Relaxed structures from a DFT study of these cases:
- pseudomorphic V on fcc Co(111)
- V (Im-3m)

They can include metastable forms and reference structures, such as a clean host or a free molecule. Learned potentials proposed many of the starting structures, and made any amorphous part.

Whole layers (Co8V, net moment 14 μB), relaxed in r2SCAN+rVV10 with the first 2 atoms held:
9
Lattice="2.4772 0 0 1.2386 2.1453 0 0 0 36.2" pbc="T T F"
Co 1.239 0.715 2
Co 2.477 1.43 4.023
Co 0 0 6.055
Co 1.239 0.715 8.075
Co 2.477 1.43 10.1
Co 0 0 12.121
Co 1.239 0.715 14.149
Co 2.477 1.43 16.152
V 0 0 18.32

Whole layers (Co8V, net moment 14.2 μB), relaxed in r2SCAN+rVV10 with the first 2 atoms held:
9
Lattice="2.4772 0 0 1.2386 2.1453 0 0 0 36.2" pbc="T T F"
Co 1.239 0.715 2
Co 2.477 1.43 4.023
Co 0 0 6.054
Co 1.239 0.715 8.072
Co 2.477 1.43 10.097
Co 0 0 12.115
Co 1.239 0.715 14.147
Co 2.477 1.43 16.134
V 1.239 0.715 18.34

Whole layers (Co8V, net moment 12.5 μB), relaxed in PBEsol with the first 2 atoms held:
9
Lattice="2.4512 0 0 1.2256 2.1228 0 0 0 35.8206" pbc="T T F"
Co 1.226 0.708 1.979
Co 2.451 1.415 3.98
Co 0.001 0.001 6.003
Co 1.228 0.709 7.994
Co 2.455 1.417 10.003
Co 0.005 0.003 11.999
Co 1.231 0.711 14.007
Co 2.458 1.419 15.993
V 0.009 0.005 18.082

Whole layers (Co8V, net moment 12.6 μB), relaxed in rev-vdW-DF2 with the first 2 atoms held:
9
Lattice="2.473 0 0 1.2365 2.1416 0 0 0 36.1381" pbc="T T F"
Co 1.236 0.714 1.997
Co 2.473 1.428 4.016
Co 0 0 6.058
Co 1.236 0.714 8.066
Co 2.473 1.428 10.094
Co 0 0 12.108
Co 1.236 0.714 14.134
Co 2.473 1.428 16.138
V 2.473 0 18.246

Whole layers (Co8V, net moment 13.2 μB), relaxed in RPBE with the first 2 atoms held:
9
Lattice="2.5149 0 0 1.2574 2.178 0 0 0 36.7506" pbc="T T F"
Co 1.257 0.726 2.03
Co 2.515 1.452 4.084
Co 0 0 6.157
Co 1.257 0.726 8.199
Co 2.515 1.452 10.26
Co 0 0 12.305
Co 1.257 0.726 14.368
Co 2.515 1.452 16.399
V 0 0 18.553

Whole layers (Co8V2, net moment 13.8 μB), relaxed in r2SCAN+rVV10 with the first 2 atoms held:
10
Lattice="2.4772 0 0 1.2386 2.1453 0 0 0 36.2" pbc="T T F"
Co 1.239 0.715 2
Co 2.477 1.43 4.023
Co 0 0 6.053
Co 1.239 0.715 8.073
Co 2.477 1.43 10.096
Co 0 0 12.116
Co 1.239 0.715 14.141
Co 2.477 1.43 16.148
V 0 0 18.327
V 1.239 0.715 20.687

Whole layers (Co8V2, net moment 13.8 μB), relaxed in r2SCAN+rVV10 with the first 2 atoms held:
10
Lattice="2.4772 0 0 1.2386 2.1453 0 0 0 36.2" pbc="T T F"
Co 1.239 0.715 2
Co 2.477 1.43 4.023
Co 1.239 2.143 6.054
Co 1.239 0.711 8.073
Co 2.477 1.425 10.097
Co 1.239 2.138 12.118
Co 1.239 0.706 14.142
Co 2.477 1.419 16.149
V 1.239 2.13 18.326
V 2.477 1.41 20.685

Whole layers (Co8V2, net moment 14.2 μB), relaxed in r2SCAN+rVV10 with the first 2 atoms held:
10
Lattice="2.4772 0 0 1.2386 2.1453 0 0 0 36.2" pbc="T T F"
Co 1.239 0.715 2
Co 2.477 1.43 4.023
Co 1.238 2.144 6.053
Co 1.239 0.714 8.072
Co 2.479 1.429 10.095
Co 1.241 2.144 12.116
Co 1.242 0.713 14.14
Co 2.475 1.424 16.149
V 0.03 0.01 18.317
V 1.889 1.082 20.57

Whole layers (Co8V2, net moment 12 μB), relaxed in PBEsol with the first 2 atoms held:
10
Lattice="2.4512 0 0 1.2256 2.1228 0 0 0 35.8206" pbc="T T F"
Co 1.226 0.708 1.979
Co 2.451 1.415 3.98
Co 1.226 2.122 6.002
Co 1.225 0.707 7.994
Co 2.451 1.414 10.001
Co 3.676 2.121 12.002
Co 1.227 0.707 13.999
Co 2.445 1.411 15.999
V 3.659 2.111 18.066
V 1.841 1.062 20.334

Whole layers (Co8V2, net moment 12.1 μB), relaxed in rev-vdW-DF2 with the first 2 atoms held:
10
Lattice="2.473 0 0 1.2365 2.1416 0 0 0 36.1381" pbc="T T F"
Co 1.236 0.714 1.997
Co 2.473 1.428 4.016
Co 0 0 6.056
Co 1.236 0.713 8.065
Co 2.473 1.427 10.09
Co 3.708 2.14 12.109
Co 1.238 0.714 14.124
Co 2.466 1.423 16.141
V 3.693 2.131 18.223
V 1.855 1.07 20.499

Whole layers (Co8V2, net moment 12.9 μB), relaxed in RPBE with the first 2 atoms held:
10
Lattice="2.5149 0 0 1.2574 2.178 0 0 0 36.7506" pbc="T T F"
Co 1.257 0.726 2.03
Co 2.515 1.452 4.084
Co 1.257 2.177 6.157
Co 1.256 0.724 8.2
Co 2.514 1.45 10.26
Co 1.255 2.174 12.306
Co 1.259 0.723 14.365
Co 2.508 1.444 16.401
V 1.254 2.169 18.547
V 1.892 1.085 20.833

Whole layers (Co8V3, net moment 14.3 μB), relaxed in r2SCAN+rVV10 with the first 2 atoms held:
11
Lattice="2.4772 0 0 1.2386 2.1453 0 0 0 36.2" pbc="T T F"
Co 1.239 0.715 2
Co 2.477 1.43 4.023
Co 0 0 6.053
Co 1.239 0.716 8.072
Co 2.477 1.432 10.095
Co 2.477 0.002 12.117
Co 1.239 0.718 14.14
Co 2.477 1.433 16.15
V 2.477 0.072 18.323
V 1.239 1.198 20.667
V 1.239 0.154 22.989

Whole layers (Co8V3, net moment 14.8 μB), relaxed in r2SCAN+rVV10 with the first 2 atoms held:
11
Lattice="2.4772 0 0 1.2386 2.1453 0 0 0 36.2" pbc="T T F"
Co 1.239 0.715 2
Co 2.477 1.43 4.023
Co 0 0 6.053
Co 1.239 0.715 8.072
Co 2.477 1.43 10.095
Co 1.239 2.144 12.116
Co 1.239 0.715 14.14
Co 2.477 1.432 16.149
V 1.239 2.144 18.321
V 1.239 0.031 20.63
V 1.239 1.229 22.985

Whole layers (Co8V3, net moment 14.2 μB), relaxed in r2SCAN+rVV10 with the first 2 atoms held:
11
Lattice="2.4772 0 0 1.2386 2.1453 0 0 0 36.2" pbc="T T F"
Co 1.239 0.715 2
Co 2.477 1.43 4.023
Co 1.239 2.144 6.053
Co 1.24 0.712 8.072
Co 2.48 1.426 10.095
Co 1.242 2.14 12.116
Co 1.243 0.708 14.14
Co 2.484 1.421 16.149
V 1.254 2.121 18.321
V 1.871 1.035 20.631
V 0.642 1.026 22.91

Whole layers (Co8V3, net moment 12.1 μB), relaxed in PBEsol with the first 2 atoms held:
11
Lattice="2.4512 0 0 1.2256 2.1228 0 0 0 35.8206" pbc="T T F"
Co 1.226 0.708 1.979
Co 2.451 1.415 3.98
Co 3.676 2.122 6.002
Co 1.224 0.707 7.994
Co 2.449 1.414 10.001
Co 3.673 2.122 12.001
Co 1.223 0.705 14.001
Co 2.447 1.412 15.997
V 1.222 2.101 18.074
V 1.85 1.04 20.396
V 0.629 1.03 22.687

Whole layers (Co8V3, net moment 12.2 μB), relaxed in rev-vdW-DF2 with the first 2 atoms held:
11
Lattice="2.473 0 0 1.2365 2.1416 0 0 0 36.1381" pbc="T T F"
Co 1.236 0.714 1.997
Co 2.473 1.428 4.016
Co 1.238 2.141 6.056
Co 1.238 0.713 8.066
Co 2.476 1.427 10.092
Co 1.239 2.141 12.109
Co 1.242 0.712 14.128
Co 2.478 1.427 16.141
V 1.246 2.121 18.236
V 1.878 1.047 20.566
V 0.648 1.038 22.866

Whole layers (Co8V3, net moment 13 μB), relaxed in RPBE with the first 2 atoms held:
11
Lattice="2.5149 0 0 1.2574 2.178 0 0 0 36.7506" pbc="T T F"
Co 1.257 0.726 2.03
Co 2.515 1.452 4.084
Co 1.258 2.177 6.157
Co 1.258 0.724 8.199
Co 2.516 1.45 10.259
Co 1.258 2.175 12.305
Co 1.26 0.721 14.364
Co 2.517 1.447 16.399
V 1.265 2.155 18.555
V 1.898 1.059 20.902
V 0.647 1.05 23.213

Whole layers (Co8V, net moment 14.1 μB), relaxed in r2SCAN+rVV10 with the first 2 atoms held:
9
Lattice="2.4772 0 0 1.2386 2.1453 0 0 0 36.2" pbc="T T F"
Co 1.239 0.715 2
Co 2.477 1.43 4.023
Co 0 0 6.053
Co 1.239 0.715 8.075
Co 2.477 1.43 10.096
Co 0 0 12.121
Co 1.239 0.715 14.134
V 2.477 1.43 16.303
Co 0 0 18.477

Whole layers (Co8V, net moment 14.2 μB), relaxed in r2SCAN+rVV10 with the first 2 atoms held:
9
Lattice="2.4772 0 0 1.2386 2.1453 0 0 0 36.2" pbc="T T F"
Co 1.239 0.715 2
Co 2.477 1.43 4.023
Co 0 0 6.052
Co 1.239 0.715 8.074
Co 2.477 1.43 10.095
Co 0 0 12.119
Co 1.239 0.715 14.134
V 2.477 1.43 16.299
Co 1.239 0.715 18.474

Whole layers (Co8V, net moment 10.6 μB), relaxed in PBEsol with the first 2 atoms held:
9
Lattice="2.4512 0 0 1.2256 2.1228 0 0 0 35.8206" pbc="T T F"
Co 1.226 0.708 1.979
Co 2.451 1.415 3.98
Co 0.002 0.001 6.002
Co 1.228 0.709 7.992
Co 2.456 1.416 10
Co 0.005 0.001 11.993
Co 1.232 0.709 13.988
V 2.46 1.415 16.078
Co 1.234 0.708 18.034

Whole layers (Co8V, net moment 10.7 μB), relaxed in rev-vdW-DF2 with the first 2 atoms held:
9
Lattice="2.473 0 0 1.2365 2.1416 0 0 0 36.1381" pbc="T T F"
Co 1.236 0.714 1.997
Co 2.473 1.428 4.016
Co 1.236 2.14 6.056
Co 1.236 0.712 8.065
Co 2.472 1.424 10.09
Co 1.235 2.137 12.102
Co 1.235 0.709 14.114
V 2.471 1.422 16.219
Co 1.235 0.708 18.189

Whole layers (Co8V, net moment 11.4 μB), relaxed in RPBE with the first 2 atoms held:
9
Lattice="2.5149 0 0 1.2574 2.178 0 0 0 36.7506" pbc="T T F"
Co 1.257 0.726 2.03
Co 2.515 1.452 4.084
Co 2.514 0 6.155
Co 1.257 0.726 8.201
Co 2.514 1.452 10.254
Co 3.771 2.178 12.308
Co 1.256 0.726 14.341
V 2.513 1.452 16.504
Co 1.256 0.726 18.489

Whole layers (Co8V, net moment 14.3 μB), relaxed in r2SCAN+rVV10 with the first 2 atoms held:
9
Lattice="2.4772 0 0 1.2386 2.1453 0 0 0 36.2" pbc="T T F"
Co 1.239 0.715 2
Co 2.477 1.43 4.023
Co 0.001 0 6.052
Co 1.24 0.716 8.075
Co 2.479 1.431 10.095
Co 0.003 0.001 12.121
Co 1.245 0.714 14.133
V 2.503 1.433 16.297
Co 1.061 1.247 18.437

Whole layers (Co8V, net moment 14.3 μB), relaxed in r2SCAN+rVV10 with the first 2 atoms held:
9
Lattice="2.4772 0 0 1.2386 2.1453 0 0 0 36.2" pbc="T T F"
Co 1.239 0.715 2
Co 2.477 1.43 4.023
Co 2.477 0 6.052
Co 1.238 0.715 8.075
Co 2.477 1.43 10.095
Co 2.476 0.001 12.121
Co 1.233 0.713 14.133
V 2.452 1.433 16.297
Co 1.418 1.24 18.438

Whole layers (Co8V, net moment 14.3 μB), relaxed in r2SCAN+rVV10 with the first 2 atoms held:
9
Lattice="2.4772 0 0 1.2386 2.1453 0 0 0 36.2" pbc="T T F"
Co 1.239 0.715 2
Co 2.477 1.43 4.023
Co 1.238 2.145 6.052
Co 1.238 0.713 8.075
Co 2.476 1.427 10.095
Co 3.714 2.142 12.121
Co 1.237 0.716 14.133
V 2.461 1.444 16.297
Co 0.871 0.289 18.439
